Relaxed structures: P4/mmm TiAlN2(001) [rock salt (100)] on P4/mmm FePt(001)

4 cells of TiAlN2(001) on 5 of FePt(001), with [010] along [120]; the film is strained by +4.3% and +4.3% in the plane and −2.4% along its normal. The learned potential PET-MAD placed the film on the substrate, for up to three pairs of terminations. DFT then relaxed up to 6 Å on each side of the interface, with the rest of the substrate held and the rest of the film rigid, and the same atoms of each slab alone.

The interface (12 Al, 20 Fe, 24 N, 20 Pt and 12 Ti atoms), relaxed in r2SCAN+rVV10:
88
Lattice="2.7272 5.4544 0 -5.4544 2.7272 0 0 0 38.4" pbc="T T F"
Pt -1.364 1.364 6.6
Pt -4.091 4.091 6.6
Pt -1.364 4.091 6.6
Pt 1.364 4.091 6.6
Pt -1.364 6.818 6.6
Fe 0 0 8.454
Fe -2.727 2.727 8.454
Fe 0 2.727 8.454
Fe -2.727 5.454 8.454
Fe 0 5.454 8.454
Pt -1.364 1.364 10.309
Pt -4.091 4.091 10.309
Pt -1.364 4.091 10.309
Pt 1.364 4.091 10.309
Pt -1.364 6.818 10.309
Fe 0 0 12.164
Fe -2.727 2.727 12.164
Fe 0 2.727 12.164
Fe -2.727 5.454 12.164
Fe 0 5.454 12.164
Pt -1.364 1.364 14.018
Pt -4.091 4.091 14.018
Pt -1.364 4.091 14.018
Pt 1.364 4.091 14.018
Pt -1.364 6.818 14.018
Fe -5.441 2.728 15.873
Fe -2.723 2.741 15.873
Fe -0.004 2.714 15.873
Fe -2.74 5.453 15.873
Fe 0 5.454 15.854
Pt -1.373 1.34 17.72
Pt -1.354 4.115 17.722
Pt 1.342 4.1 17.716
Pt -1.342 6.809 17.715
Pt -4.09 4.091 17.782
Fe -0.069 2.691 19.498
Fe -2.659 2.761 19.498
Fe -2.767 5.522 19.503
Fe -2.687 8.115 19.501
Fe 0.001 5.454 19.717
Ti -0.689 0.803 21.61
Ti -3.529 2.032 21.606
Ti 0.802 3.419 21.606
Ti -2.038 4.648 21.61
N -1.363 2.726 21.731
N -2.727 6.816 21.725
N 0 5.453 21.761
N -4.09 4.089 21.974
Al -1.363 2.726 23.73
Al 0 5.453 23.709
Al -2.727 6.816 23.729
N -0.713 0.67 23.784
N -3.399 2.012 23.786
N 0.673 3.439 23.786
Al -4.091 4.089 23.819
N -2.015 4.78 23.784
Ti -0.704 0.672 25.795
Ti -3.402 2.021 25.796
N -1.363 2.725 25.813
Ti 0.675 3.43 25.796
N -4.091 4.089 25.82
Ti -2.023 4.779 25.795
N 0 5.453 25.839
N -2.727 6.816 25.815
N -0.682 0.68 27.842
N -3.409 2.044 27.842
Al -1.363 2.726 27.842
N 0.682 3.407 27.842
Al -4.091 4.089 27.842
N -2.045 4.771 27.842
Al 0 5.453 27.842
Al -2.727 6.816 27.842
Ti -0.681 0.681 29.88
Ti -3.409 2.045 29.88
N -1.365 2.726 29.859
Ti 0.682 3.408 29.88
N -4.092 4.09 29.859
Ti -2.045 4.772 29.88
N -0.001 5.453 29.859
N -2.729 6.817 29.859
Al -1.358 2.728 31.878
Al -4.085 4.092 31.878
Al 0.005 5.455 31.878
Al -2.722 6.819 31.878
N -0.689 0.682 31.966
N -3.417 2.046 31.966
N 0.674 3.41 31.966
N -2.053 4.773 31.966

The strained slab of P4/mmm TiAlN2(001) [rock salt (100)] alone (12 Al, 24 N and 12 Ti atoms), relaxed in r2SCAN+rVV10:
48
Lattice="2.7272 5.4544 0 -5.4544 2.7272 0 0 0 24" pbc="T T F"
Ti -0.68 0.677 6.92
Ti -3.408 2.041 6.92
N -1.362 2.724 6.894
Ti 0.683 3.405 6.92
N -4.089 4.087 6.894
Ti -2.044 4.768 6.92
N 0.001 5.451 6.894
N -2.726 6.814 6.894
N -0.681 0.678 8.881
N -3.408 2.041 8.881
Al -1.361 2.723 8.894
N 0.683 3.405 8.881
Al -4.088 4.086 8.894
N -2.044 4.769 8.881
Al 0.003 5.45 8.894
Al -2.724 6.813 8.894
Ti -0.68 0.677 10.925
Ti -3.407 2.041 10.925
N -1.362 2.723 10.924
Ti 0.684 3.405 10.925
N -4.089 4.086 10.924
Ti -2.044 4.768 10.925
N 0.002 5.45 10.924
N -2.725 6.814 10.924
N -0.68 0.677 12.962
N -3.407 2.041 12.962
Al -1.361 2.722 12.962
N 0.684 3.404 12.962
Al -4.089 4.086 12.962
N -2.043 4.768 12.962
Al 0.002 5.45 12.962
Al -2.725 6.813 12.962
Ti -0.679 0.678 15
Ti -3.407 2.042 15
N -1.363 2.723 14.98
Ti 0.684 3.405 15
N -4.09 4.087 14.98
Ti -2.043 4.769 15
N 0.001 5.45 14.98
N -2.727 6.814 14.98
Al -1.356 2.725 16.999
Al -4.083 4.089 16.999
Al 0.007 5.452 16.999
Al -2.72 6.816 16.999
N -0.687 0.679 17.087
N -3.414 2.043 17.087
N 0.676 3.407 17.087
N -2.051 4.77 17.087

The interface (12 Al, 20 Fe, 24 N, 20 Pt and 12 Ti atoms), relaxed in r2SCAN+rVV10:
88
Lattice="2.7272 5.4544 0 -5.4544 2.7272 0 0 0 38.4" pbc="T T F"
Pt -1.364 1.364 6.668
Pt -4.091 4.091 6.668
Pt -1.364 4.091 6.668
Pt 1.364 4.091 6.668
Pt -1.364 6.818 6.668
Fe 0 0 8.522
Fe -2.727 2.727 8.522
Fe 0 2.727 8.522
Fe -2.727 5.454 8.522
Fe 0 5.454 8.522
Pt -1.364 1.364 10.377
Pt -4.091 4.091 10.377
Pt -1.364 4.091 10.377
Pt 1.364 4.091 10.377
Pt -1.364 6.818 10.377
Fe 0 0 12.231
Fe -2.727 2.727 12.231
Fe 0 2.727 12.231
Fe -2.727 5.454 12.231
Fe 0 5.454 12.231
Pt -1.364 1.364 14.086
Pt -4.091 4.091 14.086
Pt -1.364 4.091 14.086
Pt 1.364 4.091 14.086
Pt -1.364 6.818 14.086
Fe -2.719 2.724 15.947
Fe -0.028 2.727 15.929
Fe -2.727 5.454 15.929
Fe 0.027 5.454 15.929
Fe 2.718 5.458 15.947
Pt -4.116 4.112 17.774
Pt -1.354 4.111 17.804
Pt 1.353 4.07 17.802
Pt -1.338 6.797 17.774
Pt -1.364 1.364 17.868
Fe -2.807 2.86 19.53
Fe -2.651 8.048 19.526
Fe -0.041 2.681 19.697
Fe -2.727 5.456 19.668
Fe 0.043 5.496 19.697
Al 0.287 0.901 21.73
Al -3.018 1.815 21.73
N -0.378 2.724 21.703
N -3.192 3.83 21.655
Al 1.35 3.762 21.659
Al -1.352 4.41 21.657
N 0.377 5.449 21.703
N -2.264 7.065 21.656
Ti -0.628 2.703 23.718
Ti -3.334 4.078 23.721
Ti 0.624 5.47 23.718
Ti -2.122 6.819 23.722
N 0.012 0.7 23.759
N -2.742 2.017 23.759
N 1.377 3.422 23.765
N -1.38 4.749 23.765
Al 0.013 0.695 25.765
Al -2.741 2.021 25.765
N -0.667 2.715 25.774
Al 1.367 3.421 25.776
N -3.392 4.073 25.77
Al -1.368 4.749 25.776
N 0.664 5.456 25.774
N -2.065 6.826 25.77
N -0.001 0.677 27.813
N -2.728 2.04 27.813
Ti -0.683 2.722 27.813
N 1.362 3.404 27.813
Ti -3.41 4.086 27.813
N -1.365 4.767 27.813
Ti 0.68 5.449 27.813
Ti -2.047 6.813 27.813
Al 0.004 0.678 29.841
Al -2.723 2.042 29.841
N -0.687 2.721 29.845
Al 1.368 3.405 29.841
N -3.414 4.085 29.845
Al -1.36 4.769 29.841
N 0.676 5.449 29.845
N -2.051 6.812 29.845
N -0.003 0.677 31.826
N -2.73 2.041 31.826
Ti -0.685 2.721 31.805
N 1.361 3.404 31.826
Ti -3.412 4.085 31.805
N -1.367 4.768 31.826
Ti 0.678 5.449 31.805
Ti -2.049 6.812 31.805

The strained slab of P4/mmm TiAlN2(001) [rock salt (100)] alone (12 Al, 24 N and 12 Ti atoms), relaxed in r2SCAN+rVV10:
48
Lattice="2.7272 5.4544 0 -5.4544 2.7272 0 0 0 24" pbc="T T F"
N -1.037 2.365 6.837
N -3.336 4.584 6.838
N 0.327 5.093 6.837
N -1.973 7.311 6.838
Al 0.398 1.014 6.947
Al -2.758 1.52 6.945
Al 1.762 3.741 6.947
Al -1.394 4.247 6.945
Ti -0.73 2.63 9.04
Ti -3.361 4.18 9.04
Ti 0.634 5.357 9.04
Ti -1.998 6.907 9.04
N 0.023 0.709 9.054
N -2.738 2.005 9.054
N 1.387 3.436 9.054
N -1.374 4.732 9.054
Al 0.02 0.702 11.071
Al -2.734 2.011 11.072
N -0.693 2.7 11.069
Al 1.384 3.429 11.071
N -3.398 4.11 11.069
Al -1.371 4.738 11.072
N 0.67 5.428 11.069
N -2.034 6.837 11.069
N 0 0.678 13.106
N -2.727 2.041 13.106
Ti -0.682 2.723 13.106
N 1.364 3.405 13.106
Ti -3.409 4.087 13.106
N -1.363 4.768 13.106
Ti 0.682 5.45 13.106
Ti -2.045 6.814 13.106
Al 0.006 0.679 15.134
Al -2.722 2.042 15.134
N -0.686 2.722 15.138
Al 1.369 3.406 15.134
N -3.413 4.086 15.138
Al -1.358 4.77 15.134
N 0.678 5.45 15.138
N -2.049 6.813 15.138
N -0.002 0.678 17.119
N -2.729 2.042 17.119
Ti -0.684 2.722 17.098
N 1.362 3.405 17.119
Ti -3.411 4.086 17.098
N -1.365 4.769 17.119
Ti 0.68 5.45 17.098
Ti -2.047 6.813 17.098

The interface (12 Al, 20 Fe, 24 N, 20 Pt and 12 Ti atoms), relaxed in r2SCAN+rVV10:
88
Lattice="2.7272 5.4544 0 -5.4544 2.7272 0 0 0 40.32" pbc="T T F"
Fe 0 0 7.322
Fe -2.727 2.727 7.322
Fe 0 2.727 7.322
Fe -2.727 5.454 7.322
Fe 0 5.454 7.322
Pt -1.364 1.364 9.176
Pt -4.091 4.091 9.176
Pt -1.364 4.091 9.176
Pt 1.364 4.091 9.176
Pt -1.364 6.818 9.176
Fe 0 0 11.031
Fe -2.727 2.727 11.031
Fe 0 2.727 11.031
Fe -2.727 5.454 11.031
Fe 0 5.454 11.031
Pt -1.364 1.364 12.885
Pt -4.091 4.091 12.885
Pt -1.364 4.091 12.885
Pt 1.364 4.091 12.885
Pt -1.364 6.818 12.885
Fe 0 0 14.74
Fe -2.727 2.727 14.74
Fe 0 2.727 14.74
Fe -2.727 5.454 14.74
Fe 0 5.454 14.74
Pt -1.371 1.355 16.621
Pt -4.098 4.097 16.623
Pt -1.363 4.091 16.551
Pt 1.372 4.082 16.623
Pt -1.356 6.826 16.625
Fe 2.718 5.456 18.444
Fe -2.651 2.814 18.472
Fe -0.087 2.795 18.471
Fe -2.642 5.382 18.471
Fe -0.062 5.367 18.471
Pt -1.371 1.341 20.223
Pt -4.112 4.097 20.219
Pt 1.386 4.079 20.217
Pt -1.354 6.838 20.214
Pt -1.364 4.09 20.57
Ti -0.538 2.039 22.559
Ti -3.382 3.276 22.556
Ti 0.701 4.883 22.562
Ti -2.144 6.119 22.559
N -1.34 4.078 22.814
N -4.067 5.442 22.895
N 0.022 6.806 22.895
N -2.706 8.17 22.947
Al -1.341 4.079 24.739
Al -2.704 1.352 24.784
N -0.661 2.055 24.802
Al -5.43 2.715 24.808
N -3.365 3.399 24.802
N 0.684 4.757 24.803
Al -4.068 5.442 24.784
N -2.019 6.103 24.803
Ti -0.661 2.048 26.805
Ti -3.37 3.399 26.806
Ti 0.69 4.758 26.805
N -4.067 5.442 26.846
Ti -2.019 6.108 26.805
N 0.023 6.806 26.846
N -2.704 8.169 26.84
N -1.34 4.078 26.853
N -0.658 2.033 28.858
N -3.386 3.397 28.858
Al -1.34 4.078 28.858
N 0.705 4.76 28.858
Al -4.067 5.442 28.858
N -2.022 6.124 28.858
Al 0.023 6.806 28.858
Al -2.704 8.169 28.858
Ti -0.658 2.034 30.895
Ti -3.385 3.398 30.895
N -1.342 4.079 30.875
Ti 0.705 4.761 30.895
N -4.069 5.443 30.875
Ti -2.022 6.125 30.895
N 0.022 6.806 30.875
N -2.705 8.17 30.875
Al -2.699 1.354 32.894
Al -5.426 2.717 32.894
Al -1.335 4.081 32.894
Al -4.062 5.445 32.894
N -0.666 2.035 32.982
N -3.393 3.399 32.982
N 0.697 4.763 32.982
N -2.03 6.126 32.982
